Relaxed structures from a DFT study of Ta at the coincidence interface of Mo(110) with N-terminated wurtzite AlN(000-1)

They can include metastable forms and reference structures, such as a clean host or a free molecule. Learned potentials proposed many of the starting structures, and made any amorphous part.

A periodic cell (Al40Mo71N40Ta), relaxed in r2SCAN with the first 32 atoms held:
152
Lattice="-2.7286 7.7175 0 -10.9142 0 0 -1.0442 -0.6612 23.7837" pbc="T T T"
N -10.884 4.419 20.343
N -5.427 4.419 20.343
N -8.123 -0.19 20.369
N -2.667 -0.19 20.369
N -10.875 1.337 20.422
N -5.418 1.337 20.422
N -8.164 2.907 20.392
N -2.707 2.907 20.392
N -13.583 5.993 20.377
N -8.126 5.993 20.377
Al -9.059 1.349 21.027
Al -3.602 1.349 21.027
Al -11.819 2.879 21.017
Al -6.362 2.879 21.017
Al -9.093 4.477 21.002
Al -3.636 4.477 21.002
Al -11.752 5.965 21.004
Al -6.295 5.965 21.004
Al -11.789 -0.212 21.061
Al -6.333 -0.212 21.061
Mo -10.664 1.088 23.52
Mo -5.207 1.088 23.52
Mo -7.94 1.014 23.633
Mo -2.483 1.014 23.633
Mo -8.805 3.602 23.628
Mo -3.348 3.602 23.628
Mo -9.786 6.134 23.608
Mo -4.329 6.134 23.608
Mo -11.526 3.683 23.651
Mo -6.069 3.683 23.651
Mo -12.526 6.201 23.652
Mo -7.07 6.201 23.652
Mo -10.524 0.445 2.016
Mo -7.807 0.439 1.995
Mo -5.067 0.444 2.013
Mo -2.35 0.44 1.996
Mo -11.418 3 2.005
Mo -8.708 2.993 2.013
Mo -5.959 3 2.005
Mo -3.249 2.994 2.015
Mo -12.348 5.574 2.028
Mo -9.604 5.589 2.037
Mo -6.891 5.572 2.028
Mo -4.146 5.589 2.036
Mo -9.608 1.724 4.232
Mo -6.886 1.724 4.243
Mo -4.154 1.725 4.237
Mo -1.426 1.725 4.248
Mo -7.79 4.297 4.245
Mo -2.337 4.297 4.244
Mo -11.438 6.87 4.249
Mo -8.707 6.876 4.236
Mo -5.977 6.873 4.246
Mo -3.25 6.875 4.24
Mo -10.518 4.294 4.251
Mo -5.061 4.295 4.251
Mo -10.522 0.445 6.484
Mo -7.79 0.448 6.47
Mo -5.064 0.447 6.483
Mo -2.337 0.449 6.468
Mo -11.435 3.02 6.455
Mo -8.699 3.018 6.482
Mo -5.971 3.025 6.458
Mo -3.239 3.017 6.477
Mo -12.335 5.585 6.467
Mo -9.615 5.589 6.474
Mo -6.885 5.59 6.459
Mo -4.157 5.591 6.478
Mo -9.632 1.743 8.678
Mo -6.911 1.725 8.724
Mo -4.178 1.74 8.683
Mo -1.455 1.738 8.715
Mo -10.511 4.321 8.692
Mo -7.788 4.298 8.677
Mo -5.062 4.311 8.672
Mo -2.348 4.314 8.706
Mo -11.401 6.893 8.719
Mo -8.682 6.869 8.692
Mo -5.938 6.888 8.729
Mo -3.222 6.88 8.687
Mo -10.546 0.44 10.853
Mo -5.121 0.409 10.871
Mo -7.742 0.485 10.862
Mo -2.298 0.508 10.858
Mo -11.519 3.017 10.905
Mo -8.839 3.012 10.891
Mo -6.056 3.026 10.895
Mo -3.373 2.985 10.896
Mo -9.527 5.52 10.894
Mo -12.189 5.624 10.877
Mo -6.775 5.621 10.867
Ta -4.074 5.589 11.035
N -6.364 -0.182 12.819
N -0.923 -0.242 12.77
N -9.035 1.325 12.757
N -3.574 1.335 12.776
N -9.079 4.399 12.878
N -3.635 4.413 12.89
N -11.775 2.883 13.031
N -6.319 2.888 13.028
N -11.821 5.939 13.024
N -6.362 5.934 13.012
Al -8.164 -0.229 13.5
Al -2.724 -0.228 13.498
Al -10.872 1.333 13.467
Al -5.412 1.351 13.49
Al -8.113 2.876 13.527
Al -2.655 2.879 13.532
Al -10.87 4.416 13.528
Al -13.596 5.952 13.525
Al -8.166 5.959 13.479
Al -5.436 4.411 13.555
N -8.139 -0.191 15.386
N -2.682 -0.191 15.382
N -10.857 1.312 15.363
N -5.394 1.324 15.382
N -8.153 2.875 15.405
N -2.695 2.88 15.407
N -10.861 4.423 15.428
N -5.408 4.425 15.441
N -13.622 5.972 15.401
N -8.164 5.974 15.38
Al -6.335 -0.202 15.994
Al -0.882 -0.202 16.002
Al -9.068 1.335 16.009
Al -3.608 1.339 16.014
Al -11.784 2.87 15.982
Al -6.333 2.869 15.994
Al -9.065 4.43 16.006
Al -3.611 4.427 16.018
Al -11.794 5.971 15.981
Al -6.347 5.975 15.98
N -11.799 -0.195 17.883
N -6.34 -0.195 17.88
N -9.081 1.345 17.896
N -3.621 1.345 17.899
N -11.804 2.868 17.881
N -6.35 2.869 17.888
N -9.065 4.437 17.89
N -3.609 4.436 17.897
N -11.8 5.981 17.872
N -6.345 5.983 17.871
Al -8.143 -0.198 18.486
Al -2.687 -0.198 18.488
Al -10.882 1.337 18.512
Al -5.424 1.336 18.511
Al -8.158 2.892 18.497
Al -2.697 2.892 18.498
Al -10.884 4.426 18.463
Al -5.43 4.427 18.465
Al -13.6 5.984 18.489
Al -8.144 5.984 18.489

A periodic cell (Al40Mo71N40Ta), relaxed in r2SCAN with the first 32 atoms held:
152
Lattice="-2.7286 7.7175 0 -10.9142 0 0 -1.0442 -0.6612 23.7837" pbc="T T T"
N -10.884 4.419 20.343
N -5.427 4.419 20.343
N -8.123 -0.19 20.369
N -2.667 -0.19 20.369
N -10.875 1.337 20.422
N -5.418 1.337 20.422
N -8.164 2.907 20.392
N -2.707 2.907 20.392
N -13.583 5.993 20.377
N -8.126 5.993 20.377
Al -9.059 1.349 21.027
Al -3.602 1.349 21.027
Al -11.819 2.879 21.017
Al -6.362 2.879 21.017
Al -9.093 4.477 21.002
Al -3.636 4.477 21.002
Al -11.752 5.965 21.004
Al -6.295 5.965 21.004
Al -11.789 -0.212 21.061
Al -6.333 -0.212 21.061
Mo -10.664 1.088 23.52
Mo -5.207 1.088 23.52
Mo -7.94 1.014 23.633
Mo -2.483 1.014 23.633
Mo -8.805 3.602 23.628
Mo -3.348 3.602 23.628
Mo -9.786 6.134 23.608
Mo -4.329 6.134 23.608
Mo -11.526 3.683 23.651
Mo -6.069 3.683 23.651
Mo -12.526 6.201 23.652
Mo -7.07 6.201 23.652
Mo -10.529 0.436 2.014
Mo -7.809 0.43 1.994
Mo -5.069 0.437 2.017
Mo -2.353 0.431 1.994
Mo -11.418 2.99 2.006
Mo -8.708 2.985 2.014
Mo -5.961 2.99 2.005
Mo -3.25 2.987 2.014
Mo -12.349 5.565 2.026
Mo -9.604 5.579 2.033
Mo -6.893 5.565 2.028
Mo -4.149 5.58 2.034
Mo -9.607 1.708 4.236
Mo -6.887 1.714 4.247
Mo -4.153 1.708 4.234
Mo -1.429 1.712 4.247
Mo -10.521 4.281 4.249
Mo -7.795 4.284 4.242
Mo -2.34 4.282 4.241
Mo -11.438 6.857 4.242
Mo -8.711 6.863 4.241
Mo -5.978 6.857 4.246
Mo -3.251 6.862 4.236
Mo -5.064 4.28 4.251
Mo -11.435 2.998 6.448
Mo -5.979 2.998 6.447
Mo -10.524 0.425 6.479
Mo -7.792 0.429 6.477
Mo -5.063 0.423 6.473
Mo -2.337 0.425 6.473
Mo -8.709 3.002 6.476
Mo -3.242 2.997 6.476
Mo -12.339 5.569 6.466
Mo -9.618 5.57 6.476
Mo -6.887 5.569 6.462
Mo -4.164 5.568 6.476
Mo -9.642 1.714 8.681
Mo -6.923 1.693 8.692
Mo -4.187 1.721 8.689
Mo -1.454 1.705 8.715
Mo -10.518 4.297 8.69
Mo -7.786 4.278 8.69
Mo -5.056 4.307 8.676
Mo -2.33 4.279 8.671
Mo -8.686 6.842 8.697
Mo -3.226 6.848 8.701
Mo -11.414 6.865 8.719
Mo -5.954 6.876 8.721
Mo -10.587 0.391 10.873
Mo -5.133 0.401 10.884
Mo -7.743 0.46 10.855
Mo -2.28 0.466 10.864
Mo -11.541 2.998 10.897
Mo -8.856 2.978 10.897
Mo -3.346 2.981 10.884
Mo -9.563 5.498 10.898
Mo -4.102 5.477 10.883
Mo -12.201 5.601 10.874
Mo -6.749 5.63 10.877
Ta -6.086 2.999 10.992
N -6.368 -0.173 12.835
N -0.911 -0.168 12.824
N -9.032 1.347 12.767
N -3.571 1.344 12.767
N -9.087 4.413 12.878
N -3.629 4.417 12.887
N -11.778 2.902 13.024
N -11.832 5.957 13.007
N -6.38 5.962 13.021
N -6.303 2.908 13.053
Al -8.172 -0.212 13.504
Al -2.711 -0.211 13.505
Al -5.399 1.347 13.505
Al -10.87 1.364 13.488
Al -8.119 2.895 13.532
Al -2.656 2.896 13.532
Al -10.882 4.434 13.527
Al -13.629 5.977 13.482
Al -8.177 5.972 13.491
Al -5.413 4.459 13.555
N -8.143 -0.178 15.388
N -2.685 -0.177 15.39
N -10.852 1.337 15.381
N -5.393 1.335 15.39
N -8.152 2.89 15.407
N -2.696 2.891 15.409
N -10.865 4.439 15.426
N -5.407 4.442 15.441
N -13.625 5.987 15.384
N -8.169 5.985 15.39
Al -6.339 -0.192 15.999
Al -0.879 -0.19 15.996
Al -9.067 1.35 16.015
Al -3.606 1.351 16.02
Al -11.787 2.886 15.989
Al -6.33 2.885 15.992
Al -9.07 4.442 16.01
Al -3.607 4.444 16.012
Al -11.804 5.985 15.976
Al -6.349 5.989 15.983
N -11.798 -0.187 17.882
N -6.342 -0.188 17.883
N -9.079 1.353 17.901
N -3.621 1.353 17.904
N -11.806 2.878 17.886
N -6.35 2.878 17.888
N -9.067 4.443 17.893
N -3.609 4.444 17.894
N -11.802 5.989 17.87
N -6.346 5.99 17.873
Al -8.144 -0.192 18.486
Al -2.686 -0.192 18.487
Al -10.882 1.344 18.51
Al -5.425 1.343 18.511
Al -8.157 2.9 18.498
Al -2.699 2.9 18.498
Al -10.886 4.434 18.463
Al -5.429 4.435 18.463
Al -13.601 5.991 18.488
Al -8.145 5.99 18.489

A periodic cell (Al40Mo71N40Ta), relaxed in r2SCAN with the first 32 atoms held:
152
Lattice="-2.7286 7.7175 0 -10.9142 0 0 -1.0442 -0.6612 23.7837" pbc="T T T"
N -10.884 4.419 20.343
N -5.427 4.419 20.343
N -8.123 -0.19 20.369
N -2.667 -0.19 20.369
N -10.875 1.337 20.422
N -5.418 1.337 20.422
N -8.164 2.907 20.392
N -2.707 2.907 20.392
N -13.583 5.993 20.377
N -8.126 5.993 20.377
Al -9.059 1.349 21.027
Al -3.602 1.349 21.027
Al -11.819 2.879 21.017
Al -6.362 2.879 21.017
Al -9.093 4.477 21.002
Al -3.636 4.477 21.002
Al -11.752 5.965 21.004
Al -6.295 5.965 21.004
Al -11.789 -0.212 21.061
Al -6.333 -0.212 21.061
Mo -10.664 1.088 23.52
Mo -5.207 1.088 23.52
Mo -7.94 1.014 23.633
Mo -2.483 1.014 23.633
Mo -8.805 3.602 23.628
Mo -3.348 3.602 23.628
Mo -9.786 6.134 23.608
Mo -4.329 6.134 23.608
Mo -11.526 3.683 23.651
Mo -6.069 3.683 23.651
Mo -12.526 6.201 23.652
Mo -7.07 6.201 23.652
Mo -10.525 0.438 2.018
Mo -7.808 0.43 1.996
Mo -5.067 0.438 2.017
Mo -2.35 0.432 1.995
Mo -11.415 2.992 2.005
Mo -8.706 2.986 2.012
Mo -5.96 2.992 2.006
Mo -3.249 2.987 2.013
Mo -12.35 5.565 2.025
Mo -9.603 5.583 2.034
Mo -6.89 5.565 2.028
Mo -4.147 5.583 2.034
Mo -9.607 1.71 4.232
Mo -6.883 1.715 4.247
Mo -4.15 1.709 4.235
Mo -1.429 1.714 4.247
Mo -10.518 4.281 4.247
Mo -7.794 4.287 4.244
Mo -2.334 4.286 4.239
Mo -11.431 6.861 4.248
Mo -8.706 6.863 4.239
Mo -5.976 6.861 4.247
Mo -3.249 6.864 4.237
Mo -5.058 4.281 4.251
Mo -11.429 3.005 6.448
Mo -5.975 3.002 6.447
Mo -10.518 0.43 6.477
Mo -7.792 0.431 6.469
Mo -5.061 0.43 6.481
Mo -2.329 0.428 6.47
Mo -8.696 3.004 6.483
Mo -3.243 3 6.484
Mo -12.334 5.569 6.464
Mo -9.609 5.578 6.48
Mo -6.874 5.569 6.462
Mo -4.156 5.571 6.475
Mo -9.636 1.72 8.681
Mo -6.897 1.7 8.731
Mo -4.173 1.723 8.677
Mo -1.442 1.71 8.716
Mo -10.512 4.298 8.692
Mo -7.784 4.276 8.673
Mo -5.053 4.303 8.683
Mo -2.325 4.285 8.679
Mo -8.685 6.841 8.69
Mo -11.405 6.872 8.716
Mo -5.95 6.877 8.723
Mo -3.219 6.85 8.696
Mo -10.546 0.395 10.863
Mo -7.778 0.47 10.863
Mo -2.266 0.472 10.86
Mo -11.526 3.007 10.898
Mo -8.83 2.986 10.897
Mo -6.073 3.006 10.895
Mo -3.378 3.007 10.879
Mo -9.534 5.493 10.875
Mo -4.072 5.509 10.893
Mo -12.199 5.606 10.882
Mo -6.736 5.595 10.87
Ta -5.059 0.397 10.996
N -3.621 1.324 12.747
N -0.919 -0.174 12.82
N -6.352 -0.148 12.816
N -9.034 1.348 12.77
N -9.091 4.415 12.879
N -3.63 4.411 12.873
N -11.784 2.896 13.025
N -6.324 2.908 13.04
N -11.833 5.957 13.012
N -6.384 5.954 13.018
Al -8.172 -0.211 13.5
Al -2.718 -0.223 13.5
Al -10.873 1.359 13.485
Al -8.119 2.899 13.536
Al -2.665 2.889 13.518
Al -10.886 4.43 13.523
Al -5.425 4.437 13.527
Al -13.632 5.972 13.482
Al -8.177 5.965 13.487
Al -5.435 1.39 13.553
N -8.143 -0.179 15.384
N -2.691 -0.176 15.384
N -10.856 1.333 15.378
N -5.402 1.338 15.414
N -8.158 2.892 15.412
N -2.704 2.884 15.397
N -10.87 4.437 15.424
N -5.411 4.44 15.429
N -13.629 5.984 15.381
N -8.175 5.987 15.385
Al -6.345 -0.196 16.007
Al -0.883 -0.192 15.993
Al -9.07 1.349 16.014
Al -3.608 1.349 16.024
Al -11.792 2.883 15.983
Al -6.339 2.895 16.002
Al -9.076 4.442 16.009
Al -3.614 4.441 16.006
Al -11.808 5.983 15.973
Al -6.351 5.986 15.975
N -11.801 -0.189 17.879
N -6.345 -0.189 17.887
N -9.082 1.352 17.9
N -3.622 1.353 17.905
N -11.81 2.877 17.882
N -6.353 2.88 17.893
N -9.07 4.444 17.892
N -3.611 4.442 17.89
N -11.805 5.989 17.867
N -6.348 5.99 17.869
Al -8.148 -0.194 18.488
Al -2.688 -0.194 18.488
Al -10.885 1.343 18.509
Al -5.428 1.343 18.512
Al -8.161 2.9 18.499
Al -2.701 2.9 18.499
Al -10.89 4.434 18.462
Al -5.43 4.436 18.465
Al -13.603 5.99 18.487
Al -8.146 5.989 18.49

A periodic cell (Al40Mo71N40Ta), relaxed in r2SCAN with the first 32 atoms held:
152
Lattice="-2.7286 7.7175 0 -10.9142 0 0 -1.0442 -0.6612 23.7837" pbc="T T T"
N -10.884 4.419 20.343
N -5.427 4.419 20.343
N -8.123 -0.19 20.369
N -2.667 -0.19 20.369
N -10.875 1.337 20.422
N -5.418 1.337 20.422
N -8.164 2.907 20.392
N -2.707 2.907 20.392
N -13.583 5.993 20.377
N -8.126 5.993 20.377
Al -9.059 1.349 21.027
Al -3.602 1.349 21.027
Al -11.819 2.879 21.017
Al -6.362 2.879 21.017
Al -9.093 4.477 21.002
Al -3.636 4.477 21.002
Al -11.752 5.965 21.004
Al -6.295 5.965 21.004
Al -11.789 -0.212 21.061
Al -6.333 -0.212 21.061
Mo -10.664 1.088 23.52
Mo -5.207 1.088 23.52
Mo -7.94 1.014 23.633
Mo -2.483 1.014 23.633
Mo -8.805 3.602 23.628
Mo -3.348 3.602 23.628
Mo -9.786 6.134 23.608
Mo -4.329 6.134 23.608
Mo -11.526 3.683 23.651
Mo -6.069 3.683 23.651
Mo -12.526 6.201 23.652
Mo -7.07 6.201 23.652
Mo -10.529 0.436 2.015
Mo -7.812 0.427 1.994
Mo -5.072 0.435 2.016
Mo -2.354 0.428 1.996
Mo -11.421 2.989 2.006
Mo -8.71 2.984 2.015
Mo -5.964 2.988 2.006
Mo -3.253 2.984 2.014
Mo -12.353 5.563 2.027
Mo -9.608 5.579 2.034
Mo -6.894 5.562 2.026
Mo -4.151 5.579 2.036
Mo -9.614 1.704 4.232
Mo -6.889 1.711 4.249
Mo -4.157 1.706 4.235
Mo -1.434 1.71 4.248
Mo -7.8 4.281 4.241
Mo -2.343 4.28 4.243
Mo -11.441 6.857 4.242
Mo -8.713 6.857 4.236
Mo -5.985 6.857 4.247
Mo -3.255 6.856 4.241
Mo -10.527 4.278 4.252
Mo -5.067 4.278 4.251
Mo -11.439 2.992 6.448
Mo -5.985 2.996 6.449
Mo -10.529 0.422 6.48
Mo -7.8 0.422 6.471
Mo -5.07 0.426 6.483
Mo -2.341 0.419 6.47
Mo -8.711 2.996 6.478
Mo -3.252 2.995 6.483
Mo -12.349 5.558 6.472
Mo -9.627 5.568 6.472
Mo -6.888 5.563 6.467
Mo -4.17 5.567 6.473
Mo -9.644 1.71 8.679
Mo -6.922 1.7 8.709
Mo -4.192 1.701 8.684
Mo -1.469 1.704 8.723
Mo -10.525 4.294 8.688
Mo -7.804 4.275 8.668
Mo -5.058 4.286 8.706
Mo -2.342 4.282 8.675
Mo -8.695 6.838 8.697
Mo -3.237 6.841 8.699
Mo -11.418 6.87 8.724
Mo -5.959 6.859 8.716
Mo -10.572 0.41 10.88
Mo -5.146 0.372 10.863
Mo -2.289 0.44 10.865
Mo -7.754 0.46 10.86
Mo -11.528 2.982 10.894
Mo -8.842 2.984 10.882
Mo -6.111 3.007 10.891
Mo -9.555 5.489 10.886
Mo -4.12 5.543 10.911
Mo -12.22 5.599 10.871
Mo -6.772 5.587 10.876
Ta -3.389 2.972 10.989
N -6.365 -0.168 12.824
N -0.915 -0.185 12.819
N -9.038 1.336 12.756
N -3.555 1.373 12.763
N -9.086 4.411 12.876
N -3.607 4.381 12.875
N -11.782 2.896 13.035
N -6.322 2.901 13.029
N -11.831 5.949 13.006
N -6.368 5.957 13.004
Al -8.17 -0.219 13.499
Al -2.713 -0.209 13.502
Al -10.871 1.355 13.487
Al -5.413 1.366 13.482
Al -8.116 2.889 13.524
Al -10.878 4.429 13.524
Al -5.42 4.428 13.521
Al -13.626 5.964 13.483
Al -8.172 5.971 13.478
Al -2.632 2.889 13.602
N -8.142 -0.183 15.383
N -2.686 -0.178 15.385
N -10.852 1.331 15.381
N -5.391 1.334 15.377
N -8.153 2.885 15.402
N -2.691 2.887 15.448
N -10.864 4.434 15.427
N -5.403 4.437 15.422
N -13.626 5.98 15.382
N -8.165 5.982 15.379
Al -6.335 -0.194 15.991
Al -0.879 -0.194 15.994
Al -9.064 1.346 16.013
Al -3.613 1.342 16.027
Al -11.775 2.882 16.003
Al -6.329 2.883 15.983
Al -9.066 4.44 16.005
Al -3.614 4.445 16.021
Al -11.802 5.981 15.975
Al -6.346 5.981 15.973
N -11.798 -0.19 17.88
N -6.34 -0.19 17.878
N -3.623 1.349 17.907
N -9.078 1.35 17.899
N -11.802 2.875 17.894
N -6.348 2.876 17.882
N -9.065 4.442 17.889
N -3.611 4.444 17.898
N -11.802 5.987 17.868
N -6.345 5.987 17.867
Al -8.143 -0.194 18.485
Al -2.686 -0.196 18.488
Al -10.88 1.34 18.512
Al -5.427 1.341 18.511
Al -8.156 2.898 18.496
Al -2.699 2.898 18.499
Al -10.884 4.434 18.465
Al -5.431 4.432 18.465
Al -13.6 5.99 18.49
Al -8.144 5.989 18.487

A periodic cell (Al40Mo71N40Ta), relaxed in r2SCAN with the first 32 atoms held:
152
Lattice="-2.7286 7.7175 0 -10.9142 0 0 -1.0442 -0.6612 23.7837" pbc="T T T"
N -10.884 4.419 20.343
N -5.427 4.419 20.343
N -8.123 -0.19 20.369
N -2.667 -0.19 20.369
N -10.875 1.337 20.422
N -5.418 1.337 20.422
N -8.164 2.907 20.392
N -2.707 2.907 20.392
N -13.583 5.993 20.377
N -8.126 5.993 20.377
Al -9.059 1.349 21.027
Al -3.602 1.349 21.027
Al -11.819 2.879 21.017
Al -6.362 2.879 21.017
Al -9.093 4.477 21.002
Al -3.636 4.477 21.002
Al -11.752 5.965 21.004
Al -6.295 5.965 21.004
Al -11.789 -0.212 21.061
Al -6.333 -0.212 21.061
Mo -10.664 1.088 23.52
Mo -5.207 1.088 23.52
Mo -7.94 1.014 23.633
Mo -2.483 1.014 23.633
Mo -8.805 3.602 23.628
Mo -3.348 3.602 23.628
Mo -9.786 6.134 23.608
Mo -4.329 6.134 23.608
Mo -11.526 3.683 23.651
Mo -6.069 3.683 23.651
Mo -12.526 6.201 23.652
Mo -7.07 6.201 23.652
Mo -10.524 0.44 2.013
Mo -7.808 0.431 1.994
Mo -5.069 0.439 2.018
Mo -2.352 0.431 1.994
Mo -11.419 2.991 2.004
Mo -8.707 2.988 2.013
Mo -5.961 2.991 2.007
Mo -3.251 2.989 2.011
Mo -12.35 5.567 2.028
Mo -9.606 5.581 2.036
Mo -6.893 5.566 2.027
Mo -4.148 5.583 2.036
Mo -9.609 1.711 4.231
Mo -6.889 1.718 4.247
Mo -4.15 1.708 4.237
Mo -1.429 1.717 4.243
Mo -10.518 4.285 4.25
Mo -7.793 4.287 4.243
Mo -2.336 4.285 4.24
Mo -11.437 6.863 4.245
Mo -8.709 6.865 4.239
Mo -5.979 6.862 4.246
Mo -3.254 6.864 4.241
Mo -5.063 4.283 4.251
Mo -11.435 2.999 6.449
Mo -5.973 3.002 6.448
Mo -10.523 0.434 6.48
Mo -7.793 0.432 6.474
Mo -5.07 0.435 6.474
Mo -2.339 0.425 6.479
Mo -8.7 3.007 6.484
Mo -3.245 3.002 6.483
Mo -12.339 5.571 6.463
Mo -9.621 5.575 6.472
Mo -6.883 5.571 6.464
Mo -4.155 5.572 6.468
Mo -9.641 1.72 8.687
Mo -6.914 1.705 8.714
Mo -4.18 1.724 8.681
Mo -1.453 1.714 8.72
Mo -10.521 4.303 8.689
Mo -7.794 4.274 8.674
Mo -5.065 4.304 8.701
Mo -2.331 4.284 8.671
Mo -8.678 6.844 8.704
Mo -11.412 6.876 8.717
Mo -5.943 6.887 8.703
Mo -3.224 6.851 8.689
Mo -10.577 0.401 10.87
Mo -5.128 0.408 10.879
Mo -7.755 0.465 10.861
Mo -2.292 0.466 10.855
Mo -11.541 3.001 10.898
Mo -8.831 2.996 10.883
Mo -6.06 2.976 10.897
Mo -3.366 2.985 10.898
Mo -9.565 5.512 10.892
Mo -4.056 5.494 10.89
Mo -12.214 5.609 10.87
Ta -6.773 5.588 10.982
N -6.373 -0.167 12.841
N -0.912 -0.178 12.819
N -9.034 1.344 12.76
N -3.577 1.342 12.764
N -9.074 4.42 12.88
N -3.619 4.411 12.886
N -11.772 2.898 13.026
N -6.312 2.896 13.035
N -6.395 5.946 13.023
N -11.827 5.954 13.004
Al -8.176 -0.211 13.505
Al -2.711 -0.212 13.501
Al -10.868 1.36 13.486
Al -5.41 1.36 13.498
Al -8.107 2.889 13.527
Al -2.65 2.891 13.533
Al -10.877 4.431 13.523
Al -5.407 4.418 13.535
Al -13.624 5.971 13.485
Al -8.206 5.984 13.523
N -8.143 -0.18 15.389
N -2.685 -0.182 15.384
N -10.852 1.333 15.379
N -5.394 1.334 15.389
N -8.153 2.888 15.406
N -2.694 2.886 15.409
N -10.863 4.437 15.425
N -5.406 4.439 15.43
N -13.622 5.984 15.384
N -8.169 5.985 15.403
Al -6.34 -0.188 16.005
Al -0.878 -0.193 15.994
Al -9.067 1.348 16.015
Al -3.607 1.348 16.017
Al -11.785 2.883 15.987
Al -6.33 2.884 15.99
Al -9.07 4.436 16.014
Al -3.608 4.441 16.009
Al -11.803 5.982 15.977
Al -6.344 5.983 15.982
N -11.798 -0.189 17.88
N -6.342 -0.188 17.886
N -9.079 1.352 17.901
N -3.621 1.351 17.902
N -11.805 2.876 17.885
N -6.349 2.877 17.886
N -9.067 4.441 17.895
N -3.609 4.442 17.892
N -11.802 5.987 17.87
N -6.344 5.988 17.872
Al -8.145 -0.194 18.487
Al -2.686 -0.193 18.488
Al -10.882 1.342 18.51
Al -5.424 1.343 18.511
Al -8.156 2.898 18.498
Al -2.698 2.899 18.497
Al -10.886 4.433 18.464
Al -5.428 4.433 18.464
Al -13.601 5.989 18.488
Al -8.144 5.989 18.489

A periodic cell (Al40Mo71N40Ta), relaxed in r2SCAN with the first 32 atoms held:
152
Lattice="-2.7286 7.7175 0 -10.9142 0 0 -1.0442 -0.6612 23.7837" pbc="T T T"
N -10.884 4.419 20.343
N -5.427 4.419 20.343
N -8.123 -0.19 20.369
N -2.667 -0.19 20.369
N -10.875 1.337 20.422
N -5.418 1.337 20.422
N -8.164 2.907 20.392
N -2.707 2.907 20.392
N -13.583 5.993 20.377
N -8.126 5.993 20.377
Al -9.059 1.349 21.027
Al -3.602 1.349 21.027
Al -11.819 2.879 21.017
Al -6.362 2.879 21.017
Al -9.093 4.477 21.002
Al -3.636 4.477 21.002
Al -11.752 5.965 21.004
Al -6.295 5.965 21.004
Al -11.789 -0.212 21.061
Al -6.333 -0.212 21.061
Mo -10.664 1.088 23.52
Mo -5.207 1.088 23.52
Mo -7.94 1.014 23.633
Mo -2.483 1.014 23.633
Mo -8.805 3.602 23.628
Mo -3.348 3.602 23.628
Mo -9.786 6.134 23.608
Mo -4.329 6.134 23.608
Mo -11.526 3.683 23.651
Mo -6.069 3.683 23.651
Mo -12.526 6.201 23.652
Mo -7.07 6.201 23.652
Mo -10.523 0.442 2.016
Mo -7.807 0.434 1.995
Mo -5.068 0.44 2.016
Mo -2.35 0.434 1.995
Mo -11.416 2.994 2.005
Mo -8.705 2.991 2.012
Mo -5.959 2.993 2.004
Mo -3.249 2.99 2.014
Mo -12.348 5.57 2.025
Mo -9.604 5.584 2.034
Mo -6.891 5.569 2.026
Mo -4.146 5.584 2.035
Mo -9.609 1.713 4.236
Mo -6.885 1.72 4.245
Mo -4.149 1.714 4.233
Mo -1.426 1.719 4.246
Mo -10.517 4.288 4.248
Mo -7.793 4.288 4.24
Mo -2.333 4.289 4.244
Mo -11.432 6.865 4.246
Mo -8.704 6.869 4.24
Mo -5.976 6.865 4.246
Mo -3.249 6.868 4.238
Mo -5.061 4.289 4.251
Mo -5.973 3.01 6.449
Mo -10.514 0.435 6.476
Mo -7.788 0.437 6.473
Mo -5.066 0.438 6.474
Mo -2.333 0.435 6.469
Mo -11.433 3.005 6.456
Mo -8.699 3.012 6.481
Mo -3.244 3.01 6.477
Mo -12.333 5.576 6.464
Mo -9.612 5.577 6.476
Mo -6.875 5.581 6.47
Mo -4.15 5.579 6.472
Mo -9.631 1.726 8.689
Mo -6.904 1.715 8.716
Mo -4.171 1.727 8.686
Mo -1.438 1.725 8.697
Mo -10.51 4.316 8.694
Mo -7.787 4.285 8.681
Mo -5.055 4.306 8.688
Mo -2.329 4.295 8.679
Mo -11.4 6.885 8.717
Mo -8.679 6.859 8.701
Mo -5.952 6.871 8.699
Mo -3.226 6.857 8.699
Mo -10.497 0.411 10.89
Mo -5.112 0.415 10.881
Mo -7.746 0.479 10.855
Ta -2.284 0.486 10.918
Mo -11.538 3.018 10.897
Mo -8.814 3.014 10.888
Mo -6.082 3.007 10.905
Mo -3.36 3.034 10.877
Mo -9.544 5.51 10.893
Mo -4.079 5.512 10.886
Mo -12.19 5.62 10.889
Mo -6.738 5.607 10.874
N -6.372 -0.177 12.818
N -0.94 -0.177 12.819
N -9.044 1.333 12.758
N -3.568 1.317 12.764
N -9.084 4.41 12.875
N -3.629 4.407 12.883
N -11.775 2.899 13.031
N -6.319 2.896 13.031
N -11.839 5.951 13.017
N -6.375 5.955 13.015
Al -8.173 -0.22 13.499
Al -10.877 1.357 13.491
Al -5.414 1.356 13.489
Al -8.116 2.887 13.527
Al -2.656 2.89 13.53
Al -10.88 4.43 13.527
Al -5.423 4.428 13.527
Al -13.637 5.968 13.485
Al -8.175 5.969 13.484
Al -2.724 -0.231 13.556
N -8.144 -0.183 15.385
N -2.689 -0.186 15.416
N -10.857 1.328 15.381
N -5.396 1.33 15.381
N -8.157 2.884 15.404
N -2.699 2.883 15.407
N -10.867 4.434 15.427
N -5.411 4.434 15.429
N -13.629 5.982 15.385
N -8.17 5.98 15.384
Al -6.339 -0.196 15.995
Al -0.878 -0.196 16.006
Al -9.068 1.344 16.014
Al -3.614 1.349 16.024
Al -11.789 2.881 15.987
Al -6.333 2.879 15.986
Al -9.071 4.437 16.007
Al -3.614 4.438 16.008
Al -11.806 5.98 15.974
Al -6.354 5.973 15.988
N -11.798 -0.191 17.887
N -6.343 -0.191 17.881
N -9.08 1.35 17.899
N -3.624 1.351 17.906
N -11.808 2.874 17.885
N -6.351 2.874 17.884
N -9.068 4.44 17.891
N -3.611 4.441 17.891
N -11.804 5.986 17.868
N -6.348 5.984 17.876
Al -8.145 -0.195 18.486
Al -2.688 -0.196 18.488
Al -10.883 1.342 18.511
Al -5.428 1.34 18.511
Al -8.158 2.897 18.497
Al -2.7 2.898 18.498
Al -10.887 4.432 18.462
Al -5.43 4.43 18.464
Al -13.602 5.987 18.489
Al -8.147 5.987 18.489
